Relaxed crystal structures

Cd2SbN3 (Cmc21), relaxed in r2SCAN+rVV10:
{"group": "Cmc2_1", "cell": {"a": 10.689, "b": 6.211, "c": 5.641}, "sites": [["Cd", "8b", 0.1671, 0.3399, 0], ["Sb", "4a", 0, 0.1652, 0.4941], ["N", "8b", 0.1531, 0.3147, 0.3978], ["N", "4a", 0, 0.1364, 0.8541]]}

NaSbN2 (Pna21), relaxed in r2SCAN+rVV10:
{"group": "Pna2_1", "cell": {"a": 5.702, "b": 7.801, "c": 5.54}, "sites": [["Na", "4a", 0.0581, 0.6231, 0.995], ["Sb", "4a", 0.0619, 0.1256, 0.0119], ["N", "4a", 0.035, 0.094, 0.3669], ["N", "4a", 0.1024, 0.6583, 0.4275]]}

LiSbN2 (I41/amd), relaxed in r2SCAN+rVV10:
{"group": "I4_1/amd", "origin": 1, "cell": {"a": 4.21, "c": 9.675}, "sites": [["Sb", "4a", 0, 0, 0], ["Li", "4b", 0, 0, 0.5], ["N", "8e", 0, 0, 0.2145]]}

ThZnSbN (P4/nmm), relaxed in r2SCAN+rVV10:
{"group": "P4/nmm", "origin": 2, "cell": {"a": 4.169, "c": 9.589}, "sites": [["Th", "2c", 0.25, 0.25, 0.1161], ["Zn", "2b", 0.75, 0.25, 0.5], ["Sb", "2c", 0.25, 0.25, 0.6799], ["N", "2a", 0.75, 0.25, 0]]}

In3SbAs2 (Cmc21), relaxed in r2SCAN+rVV10:
{"group": "Cmc2_1", "cell": {"a": 13.171, "b": 7.602, "c": 7.227}, "sites": [["As", "8b", 0.1694, 0.3368, 0], ["Sb", "4a", 0, 0.1705, 0.5013], ["In", "8b", 0.1747, 0.3404, 0.3666], ["In", "4a", 0, 0.1844, 0.8904]]}

In3SbAsP (Cm), relaxed in r2SCAN+rVV10:
{"group": "Im", "cell": {"a": 13.07, "b": 4.352, "c": 6.157, "beta": 89.98}, "sites": [["Sb", "2a", 0, 0, 0], ["As", "2a", 0.3308, 0, 0.0028], ["P", "2a", 0.6682, 0, 0.0051], ["In", "2a", 0.5038, 0, 0.7806], ["In", "2a", 0.8209, 0, 0.7465], ["In", "2a", 0.1744, 0, 0.7329]]}

In6Sb2As3P (P1), relaxed in r2SCAN+rVV10:
{"group": "P1", "cell": {"a": 7.561, "b": 7.562, "c": 7.183, "alpha": 90, "beta": 90, "gamma": 59.98}, "sites": [["P", "1a", 0.8326, 0.5062, 0], ["As", "1a", 0.4941, 0.1673, 0.0005], ["As", "1a", 0.165, 0.4927, 0.5012], ["As", "1a", 0.5095, 0.8287, 0.5013], ["Sb", "1a", 0.8299, 0.1717, 0.5023], ["Sb", "1a", 0.1702, 0.8297, 0.0019], ["In", "1a", 0.8347, 0.5138, 0.3576], ["In", "1a", 0.4851, 0.1644, 0.3689], ["In", "1a", 0.1583, 0.4847, 0.8699], ["In", "1a", 0.5226, 0.827, 0.8699], ["In", "1a", 0.8155, 0.1921, 0.8932], ["In", "1a", 0.185, 0.8141, 0.393]]}
